Relaxed structures: Im-3m V(110) on Pnma BaCu2S2(001)

6 cells of V(110) on 1 of BaCu2S2(001), with [1-10] along [010]; the film is strained by +2.8% and −5.0% in the plane and +2.7% along its normal. The learned potential PET-MAD placed the film on the substrate, for up to three pairs of terminations. DFT then relaxed up to 6 Å on each side of the interface, with the rest of the substrate held and the rest of the film rigid, and the same atoms of each slab alone.

The interface (10 Ba, 20 Cu, 20 S and 36 V atoms), relaxed in r2SCAN+rVV10:
86
Lattice="4.003 0 0 0 9.1885 0 0 0 50.4" pbc="T T F"
S 3 9.13 6.531
Ba 0.998 2.215 6.653
Ba 0.999 7.1 7.886
S 3.006 4.504 8.028
Cu 3.004 0.512 8.748
Cu 1.002 3.898 9.35
S 1.002 1.521 9.487
Cu 3.002 5.357 10.241
S 3.004 7.747 10.217
Cu 1.003 8.623 11.016
S 1.002 4.799 11.553
Ba 3.003 2.248 11.671
S 1.001 0.178 13.248
Ba 3.002 6.801 13.151
Cu 1.001 4.082 13.812
Cu 3.002 0.753 14.523
S 3.002 3.15 14.558
S 1.001 6.039 15.394
Cu 1.001 8.435 15.429
Cu 3.002 5.106 16.14
S 3.002 9.011 16.704
Ba 1.001 2.387 16.801
Ba 1.001 6.981 18.311
S 3.002 4.416 18.408
Cu 3.002 0.512 18.972
S 1.001 1.445 19.718
Cu 1.001 3.841 19.683
Cu 3.002 5.348 20.589
S 3.002 7.744 20.554
Cu 1.001 8.676 21.3
S 1.001 4.772 21.864
Ba 3.002 2.207 21.962
Ba 3.002 6.801 23.471
S 1.001 0.178 23.568
Cu 1.001 4.082 24.132
Cu 3.002 0.753 24.843
S 3.002 3.15 24.878
S 1.001 6.039 25.714
Cu 1.001 8.435 25.749
Cu 3.002 5.228 26.513
S 3.002 8.879 26.895
Ba 1 2.61 27.118
S 2.999 4.494 28.765
Ba 0.997 6.867 28.796
Cu 3.007 0.614 28.906
S 1.006 1.048 29.685
Cu 2.984 4.189 31.068
Cu 0.98 2.539 31.35
S 2.977 7.342 31.536
Cu 0.963 9.066 31.497
V 2.977 2.768 33.244
V 0.974 4.231 33.208
V 2.975 5.721 33.232
V 0.973 7.291 33.206
V 2.974 8.879 33.334
V 0.974 1.24 33.522
V 0.972 5.789 35.321
V 2.975 1.213 35.436
V 0.973 2.762 35.433
V 2.974 4.251 35.37
V 2.974 7.309 35.358
V 0.972 8.808 35.444
V 0.972 4.273 37.535
V 2.973 5.791 37.521
V 0.972 1.19 37.591
V 2.974 2.728 37.586
V 0.972 7.303 37.562
V 2.973 8.841 37.573
V 2.974 1.196 39.758
V 0.972 2.728 39.758
V 2.974 4.259 39.758
V 0.972 5.79 39.758
V 2.974 7.322 39.758
V 0.972 8.853 39.758
V 0.975 1.194 41.935
V 2.976 2.726 41.935
V 0.975 4.257 41.935
V 2.976 5.788 41.935
V 0.975 7.32 41.935
V 2.976 8.851 41.935
V 2.978 1.194 43.95
V 0.976 2.726 43.95
V 2.978 4.257 43.95
V 0.976 5.789 43.95
V 2.978 7.32 43.95
V 0.976 8.851 43.95

The slab of Pnma BaCu2S2(001) alone (10 Ba, 20 Cu and 20 S atoms), relaxed in r2SCAN+rVV10:
50
Lattice="4.003 0 0 0 9.1885 0 0 0 38.4" pbc="T T F"
S 3 9.13 6.904
Ba 0.998 2.215 7.026
Ba 0.999 7.1 8.259
S 3.006 4.504 8.401
Cu 3.004 0.512 9.121
Cu 1.002 3.898 9.723
S 1.002 1.521 9.86
Cu 3.002 5.357 10.613
S 3.004 7.747 10.59
Cu 1.003 8.623 11.389
S 1.002 4.799 11.926
Ba 3.003 2.248 12.044
Ba 3.002 6.801 13.524
S 1.001 0.178 13.621
Cu 1.001 4.082 14.185
Cu 3.002 0.753 14.896
S 3.002 3.15 14.931
S 1.001 6.039 15.767
Cu 1.001 8.435 15.802
Cu 3.002 5.106 16.513
S 3.002 9.011 17.077
Ba 1.001 2.387 17.174
Ba 1.001 6.981 18.684
S 3.002 4.416 18.781
Cu 3.002 0.512 19.345
S 1.001 1.445 20.091
Cu 1.001 3.841 20.056
S 3.002 7.744 20.927
Cu 3.002 5.348 20.962
Cu 1.001 8.676 21.673
S 1.001 4.772 22.237
Ba 3.002 2.207 22.335
Ba 3.002 6.801 23.844
S 1.001 0.178 23.941
Cu 1.001 4.082 24.505
Cu 3.002 0.753 25.216
S 3.002 3.15 25.251
S 1.001 6.039 26.087
Cu 1.001 8.435 26.122
Cu 3.003 5.087 26.778
S 3.009 9.049 27.43
Ba 1.001 2.348 27.511
S 2.991 4.567 29.032
Ba 1.017 6.99 29.037
Cu 3.062 0.322 29.723
Cu 0.972 4.013 30.067
Cu 2.951 2.646 30.501
S 0.946 1.822 30.884
S 3.026 7.867 31.282
Cu 1.032 8.817 31.5

The strained slab of Im-3m V(110) alone (36 V atoms), relaxed in r2SCAN+rVV10:
36
Lattice="4.003 0 0 0 9.1885 0 0 0 24" pbc="T T F"
V 0.965 1.175 6.69
V 2.966 2.706 6.69
V 0.966 4.238 6.69
V 2.968 5.769 6.69
V 0.967 7.301 6.69
V 2.968 8.833 6.69
V 2.967 1.175 8.729
V 0.965 2.706 8.729
V 2.967 4.238 8.729
V 0.966 5.769 8.729
V 2.968 7.3 8.729
V 0.966 8.832 8.729
V 0.965 1.174 10.882
V 2.966 2.705 10.882
V 0.965 4.237 10.882
V 2.967 5.768 10.882
V 0.966 7.3 10.882
V 2.967 8.831 10.882
V 2.967 1.172 13.069
V 0.965 2.704 13.069
V 2.967 4.235 13.069
V 0.965 5.766 13.069
V 2.967 7.298 13.069
V 0.965 8.829 13.069
V 0.968 1.17 15.247
V 2.969 2.702 15.247
V 0.968 4.233 15.247
V 2.969 5.764 15.247
V 0.968 7.296 15.247
V 2.969 8.827 15.247
V 2.971 1.17 17.262
V 0.969 2.702 17.262
V 2.971 4.233 17.262
V 0.969 5.765 17.262
V 2.971 7.296 17.262
V 0.969 8.827 17.262

The interface (10 Ba, 20 Cu, 20 S and 36 V atoms), relaxed in r2SCAN+rVV10:
86
Lattice="4.003 0 0 0 9.1885 0 0 0 50.4" pbc="T T F"
S 1 0.087 6.608
Ba 2.999 7.014 6.613
Cu 3.001 1.103 6.955
S 3.007 3.264 7.504
Cu 1.006 4.193 7.471
S 0.997 6.113 8.72
Cu 0.997 8.554 8.8
Cu 2.999 5.127 9.462
Ba 1.001 2.31 10.019
S 3.002 9.028 10.025
Ba 1.001 6.981 11.58
S 3.002 4.416 11.677
Cu 3.002 0.512 12.241
S 1.001 1.445 12.987
Cu 1.001 3.841 12.952
S 3.002 7.744 13.823
Cu 3.002 5.348 13.858
Cu 1.001 8.676 14.569
S 1.001 4.772 15.134
Ba 3.002 2.207 15.231
Ba 3.002 6.801 16.74
S 1.001 0.178 16.837
Cu 1.001 4.082 17.402
Cu 3.002 0.753 18.113
S 3.002 3.15 18.148
S 1.001 6.039 18.983
Cu 1.001 8.435 19.018
Cu 3.002 5.106 19.729
S 3.002 9.011 20.294
Ba 1.001 2.387 20.391
Ba 1.001 6.981 21.9
S 3.002 4.416 21.997
Cu 3.002 0.512 22.562
S 1.001 1.445 23.308
Cu 1.001 3.841 23.273
S 3.002 7.744 24.143
Cu 3.002 5.348 24.178
Cu 1.001 8.676 24.889
S 1.001 4.772 25.454
Ba 3.002 2.207 25.551
S 0.998 0.043 27.254
Ba 2.999 6.724 27.264
Cu 0.997 4.04 27.651
Cu 2.999 0.779 28.103
S 2.998 3.135 28.342
S 0.996 5.772 29.6
Ba 0.996 2.481 30.436
Cu 2.993 5.707 31.087
Cu 0.991 7.39 31.171
S 2.993 0.013 31.44
V 2.992 7.428 33.098
V 0.99 9.025 33.124
V 0.99 5.843 33.175
V 2.992 4.356 33.328
V 2.991 1.375 33.354
V 0.99 2.891 33.544
V 0.989 7.472 35.23
V 2.991 5.955 35.294
V 2.991 8.974 35.297
V 0.989 1.292 35.394
V 2.991 2.886 35.45
V 0.99 4.451 35.404
V 2.991 7.474 37.436
V 2.989 1.329 37.513
V 0.989 2.873 37.545
V 2.991 4.432 37.524
V 0.99 5.974 37.472
V 0.988 8.982 37.486
V 0.989 1.349 39.69
V 2.991 2.88 39.69
V 0.989 4.412 39.69
V 2.991 5.943 39.69
V 0.989 7.475 39.69
V 2.991 9.006 39.69
V 2.993 1.347 41.868
V 0.992 2.878 41.868
V 2.993 4.41 41.868
V 0.992 5.941 41.868
V 2.993 7.473 41.868
V 0.992 9.004 41.868
V 0.993 1.347 43.883
V 2.995 2.878 43.883
V 0.993 4.41 43.883
V 2.995 5.941 43.883
V 0.993 7.473 43.883
V 2.995 9.004 43.883

The slab of Pnma BaCu2S2(001) alone (10 Ba, 20 Cu and 20 S atoms), relaxed in r2SCAN+rVV10:
50
Lattice="4.003 0 0 0 9.1885 0 0 0 38.4" pbc="T T F"
S 1 0.087 7.182
Ba 2.999 7.014 7.187
Cu 3.001 1.103 7.528
Cu 1.006 4.193 8.044
S 3.007 3.264 8.078
S 0.997 6.113 9.294
Cu 0.997 8.554 9.374
Cu 2.999 5.127 10.036
Ba 1.001 2.31 10.592
S 3.002 9.028 10.598
Ba 1.001 6.981 12.153
S 3.002 4.416 12.251
Cu 3.002 0.512 12.815
Cu 1.001 3.841 13.526
S 1.001 1.445 13.561
Cu 3.002 5.348 14.432
S 3.002 7.744 14.397
Cu 1.001 8.676 15.143
S 1.001 4.772 15.707
Ba 3.002 2.207 15.804
Ba 3.002 6.801 17.314
S 1.001 0.178 17.411
Cu 1.001 4.082 17.975
Cu 3.002 0.753 18.686
S 3.002 3.15 18.721
S 1.001 6.039 19.557
Cu 1.001 8.435 19.592
Cu 3.002 5.106 20.303
S 3.002 9.011 20.867
Ba 1.001 2.387 20.964
Ba 1.001 6.981 22.474
S 3.002 4.416 22.571
Cu 3.002 0.512 23.135
Cu 1.001 3.841 23.846
S 1.001 1.445 23.881
S 3.002 7.744 24.717
Cu 3.002 5.348 24.752
Cu 1.001 8.676 25.463
S 1.001 4.772 26.027
Ba 3.002 2.207 26.125
Ba 3.002 6.78 27.637
S 1 0.157 27.734
Cu 1 4.216 28.35
Cu 3.001 0.772 28.98
S 3.002 3.221 28.978
S 1.001 6.066 30.139
Cu 1 8.519 30.056
Cu 3.002 7.046 30.697
Ba 1 2.532 31.085
S 3.002 0.132 31.218
